Relaxed structures from a DFT study of one Mo atom on free-standing monolayer h-BN with a divacancy

They can include metastable forms and reference structures, such as a clean host or a free molecule. Learned potentials proposed many of the starting structures, and made any amorphous part.

A slab (B35MoN35), relaxed in r2SCAN+rVV10:
71
Lattice="14.9964 0 0 -7.4982 12.9873 0 0 0 14" pbc="T T F"
B 4.389 4.694 6.322
N 1.872 6.147 6.297
N 4.377 6.13 6.281
B 5.627 6.838 6.321
B 0.617 6.864 6.342
B 3.123 6.854 6.28
N 0.608 8.306 6.349
N 3.11 8.291 6.296
N 5.614 8.273 6.349
B 1.861 9.02 6.342
B 4.36 8.995 6.35
B 5.641 2.526 6.422
N 0.641 4.008 6.446
N 3.139 3.988 6.35
N 5.638 3.966 6.363
B 1.887 4.712 6.351
B 6.89 4.679 6.387
N -0.632 6.147 6.404
N 6.882 6.12 6.363
B 8.131 6.837 6.421
B -1.883 6.865 6.442
N -1.895 8.311 6.445
B -0.643 9.028 6.412
B 6.862 8.978 6.45
N 4.347 10.426 6.444
N -0.648 10.471 6.445
N 1.858 10.46 6.404
B 0.61 11.184 6.442
B 9.386 0.349 6.532
B 4.356 0.374 6.533
B 6.871 0.36 6.481
N 4.386 1.814 6.46
N 6.888 1.801 6.461
B 8.146 2.514 6.485
B 3.153 2.555 6.451
N 8.14 3.957 6.453
B -0.622 4.705 6.472
B 9.393 4.674 6.485
B 11.888 4.683 6.532
N -3.124 6.133 6.482
N 9.381 6.12 6.46
B 10.621 6.855 6.48
N -4.391 8.306 6.503
N 8.12 8.28 6.459
B -3.146 9.033 6.501
B 9.351 9.026 6.532
N -3.161 10.482 6.546
B -1.899 11.194 6.501
B 3.112 11.172 6.471
N -1.891 12.635 6.504
N 0.624 12.625 6.482
N 9.396 1.792 6.553
N 1.909 1.855 6.591
B 10.659 2.503 6.61
B 0.655 2.589 6.634
N -1.856 3.965 6.57
N 10.643 3.952 6.553
N 6.846 10.405 6.589
N -5.672 10.481 6.647
B 5.583 11.124 6.632
B -4.414 11.206 6.63
N 3.135 12.611 6.569
N -4.415 12.657 6.648
B 11.907 0.324 6.731
N 11.912 1.78 6.731
B 13.17 2.512 6.732
B 1.852 0.43 6.769
B 8.051 11.167 6.767
N -0.545 1.875 6.889
N 5.601 12.52 6.886
Mo 14.831 0.093 7.72
